Relaxed surfaces of Zr2CO (P63/mmc)

Miller indices refer to the conventional cell with roughly a = 3.3 Å, c = 21.9 Å. A slab's termination, or an adsorbate's site, needn't be the most stable one. Unless it was free, the lattice is the bulk crystal's, which may come from another functional.

A (0001) slab (8 C, 8 O and 16 Zr atoms), relaxed in r2SCAN with the first 20 atoms held:
32
Lattice="3.2665 0 0 0 5.6578 0 0 0 37.0024" pbc="T T F"
Zr 0 1.886 11.787
Zr 1.633 4.715 11.787
C 1.633 0.943 12.958
C 0 3.772 12.958
Zr 0 0 14.392
Zr 1.633 2.829 14.392
C 0 1.886 15.827
C 1.633 4.715 15.827
Zr 1.633 0.943 16.997
Zr 0 3.772 16.997
O 0 0 18.501
O 1.633 2.829 18.501
Zr 0 1.886 19.893
Zr 1.633 4.715 19.893
O 0 0 21.285
O 1.633 2.829 21.285
Zr 1.633 0.943 22.789
Zr 0 3.772 22.789
C 0 1.886 23.959
C 1.633 4.715 23.959
O 0 5.512 7.843
Zr 1.633 0.833 8.803
Zr 0 3.807 8.958
O 0 0.069 10.407
O 1.633 2.728 10.351
Zr 0 0.021 25.417
Zr 1.633 2.812 25.39
C 1.633 0.954 26.827
C 0 3.771 26.806
Zr 1.633 4.647 28.028
Zr 0 1.943 28.138
O 1.633 2.894 29.15

A (0001) slab (4 C, 4 O and 8 Zr atoms), relaxed in r2SCAN with the first 9 atoms held:
16
Lattice="3.2665 0 0 -1.6333 2.8289 0 0 0 35.4985" pbc="T T F"
Zr 0 1.886 12.71
O 0 0 14.214
Zr 1.633 0.943 15.606
O 0 0 16.997
Zr 0 1.886 18.501
C 1.633 0.943 19.672
Zr 0 0 21.106
C 0 1.886 22.54
Zr 1.633 0.943 23.711
Zr 1.633 0.943 7.51
C 0 1.886 8.67
Zr 0 0 10.111
C 1.633 0.943 11.54
O 0 0 25.083
Zr 0 1.886 26.637
O 0 0 27.608

A (10-10) slab (16 C, 16 O and 32 Zr atoms), relaxed in r2SCAN:
64
Lattice="3.2665 0 0 0 22.0024 0 0 0 31.0305" pbc="T T F"
Zr 0 16.502 7.933
O 1.633 15.144 8.568
O 1.633 17.86 8.568
Zr 0 13.773 9.605
Zr 0 19.231 9.605
C 1.633 12.441 10.272
C 1.633 20.563 10.272
Zr 1.633 16.502 10.543
Zr 0 11.109 11.301
Zr 0 21.895 11.301
O 0 15.114 11.395
O 0 17.89 11.395
C 1.633 1.411 12.148
C 1.633 9.59 12.148
Zr 1.633 13.655 12.29
Zr 1.633 19.348 12.29
Zr 0 2.545 13.101
Zr 0 8.456 13.101
C 0 12.385 13.155
C 0 20.618 13.155
Zr 0 16.502 13.318
Zr 1.633 11.029 14.1
Zr 1.633 21.974 14.1
O 1.633 4.083 14.166
O 1.633 6.918 14.166
O 1.633 15.13 14.215
O 1.633 17.874 14.215
C 0 1.427 14.982
Zr 0 5.501 14.991
C 0 9.575 14.982
Zr 0 13.6 15.067
Zr 0 19.403 15.067
Zr 1.633 2.599 15.964
Zr 1.633 8.402 15.964
C 1.633 12.428 16.049
Zr 1.633 16.502 16.04
C 1.633 20.576 16.049
O 0 4.129 16.815
O 0 6.873 16.815
Zr 0 0.028 16.93
Zr 0 10.973 16.93
O 0 15.084 16.864
O 0 17.919 16.864
Zr 1.633 5.501 17.713
C 1.633 1.384 17.875
C 1.633 9.617 17.875
Zr 1.633 13.546 17.93
Zr 1.633 19.457 17.93
Zr 0 2.654 18.741
Zr 0 8.347 18.741
C 0 12.412 18.882
C 0 20.591 18.882
O 1.633 4.113 19.636
O 1.633 6.889 19.636
Zr 1.633 0.108 19.729
Zr 1.633 10.893 19.729
Zr 0 5.501 20.487
C 0 1.44 20.758
C 0 9.561 20.758
Zr 1.633 2.772 21.425
Zr 1.633 8.229 21.425
O 0 4.143 22.463
O 0 6.858 22.463
Zr 1.633 5.501 23.097

A (0001) slab (8 C, 8 O and 16 Zr atoms), relaxed in RPBE with the first 17 atoms held:
32
Lattice="3.2943 0 0 0 5.706 0 0 0 37.1866" pbc="T T F"
O 0 5.545 6.574
Zr 1.647 0.829 7.555
Zr 0 3.835 7.716
O 1.647 2.747 9.108
O 0 0.072 9.17
Zr 0 1.902 10.583
Zr 1.647 4.755 10.583
C 1.647 0.951 11.761
C 0 3.804 11.761
Zr 0 0 13.197
Zr 1.647 2.853 13.197
C 0 1.902 14.632
C 1.647 4.755 14.632
Zr 1.647 0.951 15.811
Zr 0 3.804 15.811
O 0 0 17.343
O 1.647 2.853 17.343
Zr 0 1.9 18.743
Zr 1.647 4.751 18.743
O 0 0 20.145
O 1.647 2.855 20.141
Zr 1.647 0.958 21.671
Zr 0 3.808 21.666
C 0 1.905 22.861
C 1.647 4.763 22.856
Zr 0 0.027 24.308
Zr 1.647 2.842 24.28
C 1.647 0.967 25.732
C 0 3.808 25.705
Zr 1.647 4.686 26.924
Zr 0 1.972 27.03
O 1.647 2.932 28.074

A (0001) slab with H added as an adsorbate (16 C, 1 H, 16 O and 32 Zr atoms), relaxed in RPBE with the first 34 atoms held:
65
Lattice="3.2943 5.706 0 -3.2943 5.706 0 0 0 37.1866" pbc="T T F"
O 0 5.545 6.574
O 0 11.251 6.574
Zr -1.647 6.535 7.555
Zr 1.647 6.535 7.555
Zr 0 3.835 7.716
Zr 0 9.541 7.716
O -1.647 8.453 9.108
O 1.647 8.453 9.108
O 0 0.072 9.17
O 0 5.778 9.17
Zr 0 1.902 10.583
Zr -1.647 4.755 10.583
Zr 1.647 4.755 10.583
Zr 0 7.608 10.583
C 0 3.804 11.761
C -1.647 6.657 11.761
C 1.647 6.657 11.761
C 0 9.51 11.761
Zr 0 0 13.197
Zr -1.647 2.853 13.197
Zr 1.647 2.853 13.197
Zr 0 5.706 13.197
C 0 1.902 14.632
C -1.647 4.755 14.632
C 1.647 4.755 14.632
C 0 7.608 14.632
Zr 0 3.804 15.811
Zr -1.647 6.657 15.811
Zr 1.647 6.657 15.811
Zr 0 9.51 15.811
O 0 0 17.343
O -1.647 2.853 17.343
O 1.647 2.853 17.343
O 0 5.706 17.343
Zr 0 1.9 18.746
Zr -1.648 4.754 18.745
Zr 1.648 4.754 18.745
Zr 0 7.607 18.746
O -1.647 2.853 20.144
O 1.647 2.853 20.144
O 0 11.407 20.143
O 0 5.704 20.152
Zr 0 3.8 21.667
Zr -1.647 6.655 21.672
Zr 1.647 6.655 21.672
Zr 0 9.506 21.668
C 0 1.896 22.863
C -1.647 4.755 22.86
C 1.647 4.755 22.86
C 0 7.601 22.866
Zr 0 0.016 24.305
Zr 0 5.714 24.308
Zr -1.653 8.542 24.281
Zr 1.653 8.542 24.281
C 0 3.797 25.696
C -1.649 6.657 25.729
C 1.649 6.657 25.729
C 0 9.509 25.709
Zr -1.652 4.688 26.932
Zr 1.652 4.688 26.932
Zr 0 1.957 27.015
Zr 0 7.682 27.023
H 0 11.387 27.989
O -1.661 2.895 28.07
O 1.661 2.895 28.07

A (0001) slab with H added as an adsorbate (16 C, 1 H, 16 O and 32 Zr atoms), relaxed in RPBE with the first 34 atoms held:
65
Lattice="3.2943 5.706 0 -3.2943 5.706 0 0 0 37.1866" pbc="T T F"
O -1.647 2.927 6.616
O 1.647 2.927 6.616
Zr 0 1.964 7.663
Zr 0 7.67 7.663
Zr -1.647 4.683 7.763
Zr 1.647 4.683 7.763
C 0 3.803 8.983
C -1.647 6.666 8.959
C 1.647 6.666 8.959
C 0 9.509 8.983
Zr 0 0 10.397
Zr -1.647 2.853 10.397
Zr 1.647 2.853 10.397
Zr 0 5.706 10.397
C 0 1.902 11.832
C -1.647 4.755 11.832
C 1.647 4.755 11.832
C 0 7.608 11.832
Zr 0 3.804 13.01
Zr -1.647 6.657 13.01
Zr 1.647 6.657 13.01
Zr 0 9.51 13.01
O 0 0 14.543
O -1.647 2.853 14.543
O 1.647 2.853 14.543
O 0 5.706 14.543
Zr 0 1.902 15.943
Zr -1.647 4.755 15.943
Zr 1.647 4.755 15.943
Zr 0 7.608 15.943
O 0 0 17.343
O -1.647 2.853 17.343
O 1.647 2.853 17.343
O 0 5.706 17.343
Zr 0 3.807 18.867
Zr -1.648 6.652 18.867
Zr 1.648 6.652 18.867
Zr 0 9.514 18.869
C 0 7.609 20.048
C 0 1.904 20.051
C -1.647 4.755 20.058
C 1.647 4.755 20.058
Zr -1.646 2.86 21.489
Zr 1.646 2.86 21.489
Zr 0 5.698 21.494
Zr 0 11.406 21.497
C 0 3.816 22.899
C -1.648 6.65 22.905
C 1.648 6.65 22.905
C 0 9.526 22.924
Zr 0 1.912 24.1
Zr 0 7.61 24.101
Zr -1.636 4.76 24.157
Zr 1.636 4.76 24.157
O 0 0.123 25.519
O 0 5.871 25.536
O -1.637 8.352 25.609
O 1.637 8.352 25.609
Zr 0 3.85 26.865
Zr 0 9.521 26.934
Zr -1.633 6.526 27.134
Zr 1.633 6.526 27.134
H 0 2.05 27.714
O 0 5.536 28.081
O 0 11.175 28.113

A (0001) slab with H added as an adsorbate (16 C, 1 H, 16 O and 32 Zr atoms), relaxed in RPBE with the first 34 atoms held:
65
Lattice="3.2943 5.706 0 -3.2943 5.706 0 0 0 37.1866" pbc="T T F"
O -1.647 2.927 6.616
O 1.647 2.927 6.616
Zr 0 1.964 7.663
Zr 0 7.67 7.663
Zr -1.647 4.683 7.763
Zr 1.647 4.683 7.763
C 0 3.803 8.983
C -1.647 6.666 8.959
C 1.647 6.666 8.959
C 0 9.509 8.983
Zr 0 0 10.397
Zr -1.647 2.853 10.397
Zr 1.647 2.853 10.397
Zr 0 5.706 10.397
C 0 1.902 11.832
C -1.647 4.755 11.832
C 1.647 4.755 11.832
C 0 7.608 11.832
Zr 0 3.804 13.01
Zr -1.647 6.657 13.01
Zr 1.647 6.657 13.01
Zr 0 9.51 13.01
O 0 0 14.543
O -1.647 2.853 14.543
O 1.647 2.853 14.543
O 0 5.706 14.543
Zr 0 1.902 15.943
Zr -1.647 4.755 15.943
Zr 1.647 4.755 15.943
Zr 0 7.608 15.943
O 0 0 17.343
O -1.647 2.853 17.343
O 1.647 2.853 17.343
O 0 5.706 17.343
Zr -0.001 3.806 18.87
Zr -1.647 6.655 18.868
Zr 1.647 6.656 18.87
Zr 0.001 9.512 18.87
C 0 1.903 20.058
C -1.647 4.755 20.059
C 1.647 4.754 20.058
C 0 7.609 20.058
Zr -1.647 2.855 21.489
Zr 1.647 2.853 21.491
Zr -3.293 5.705 21.492
Zr -0.001 5.705 21.492
C -0.001 3.807 22.916
C -1.647 6.655 22.917
C 1.647 6.654 22.918
C 0.002 9.513 22.916
Zr 0.001 1.907 24.129
Zr 1.647 4.749 24.136
Zr -1.647 4.754 24.137
Zr 0 7.613 24.129
O 0.038 5.768 25.525
O 3.257 5.768 25.524
O -1.647 8.49 25.578
O 1.648 8.475 25.574
Zr -0.025 3.872 26.978
Zr 0.027 9.579 26.975
Zr 1.647 6.546 27.123
Zr -1.647 6.57 27.104
H -1.647 2.918 28.078
O -0.037 5.635 28.12
O 0.037 11.341 28.119

A (0001) slab with H added as an adsorbate (16 C, 1 H, 16 O and 32 Zr atoms), relaxed in RPBE with the first 34 atoms held:
65
Lattice="3.2943 5.706 0 -3.2943 5.706 0 0 0 37.1866" pbc="T T F"
O 0 5.545 6.574
O 0 11.251 6.574
Zr -1.647 6.535 7.555
Zr 1.647 6.535 7.555
Zr 0 3.835 7.716
Zr 0 9.541 7.716
O -1.647 8.453 9.108
O 1.647 8.453 9.108
O 0 0.072 9.17
O 0 5.778 9.17
Zr 0 1.902 10.583
Zr -1.647 4.755 10.583
Zr 1.647 4.755 10.583
Zr 0 7.608 10.583
C 0 3.804 11.761
C -1.647 6.657 11.761
C 1.647 6.657 11.761
C 0 9.51 11.761
Zr 0 0 13.197
Zr -1.647 2.853 13.197
Zr 1.647 2.853 13.197
Zr 0 5.706 13.197
C 0 1.902 14.632
C -1.647 4.755 14.632
C 1.647 4.755 14.632
C 0 7.608 14.632
Zr 0 3.804 15.811
Zr -1.647 6.657 15.811
Zr 1.647 6.657 15.811
Zr 0 9.51 15.811
O 0 0 17.343
O -1.647 2.853 17.343
O 1.647 2.853 17.343
O 0 5.706 17.343
Zr 0 1.902 18.747
Zr -1.647 4.754 18.743
Zr 1.647 4.754 18.743
Zr 0 7.608 18.747
O -1.647 2.863 20.14
O 1.647 2.866 20.137
O 0.002 5.698 20.147
O -0.002 11.404 20.147
Zr -0.004 3.806 21.667
Zr -1.647 6.658 21.661
Zr 1.647 6.664 21.666
Zr 0.004 9.512 21.667
C 1.647 4.764 22.844
C 0.002 1.899 22.86
C -1.647 4.764 22.86
C -0.002 7.605 22.86
Zr 0.002 0.022 24.305
Zr -0.002 5.728 24.305
Zr -1.647 8.535 24.274
Zr 1.647 8.547 24.286
C 0.01 3.792 25.705
C -1.647 6.679 25.658
C 1.647 6.685 25.739
C -0.01 9.498 25.705
Zr -1.647 4.69 26.945
Zr 1.647 4.674 26.894
Zr 0.026 1.941 27.038
Zr -0.026 7.647 27.038
O -1.647 2.889 28.06
O 1.647 3.012 28.078
H -1.647 6.249 28.228
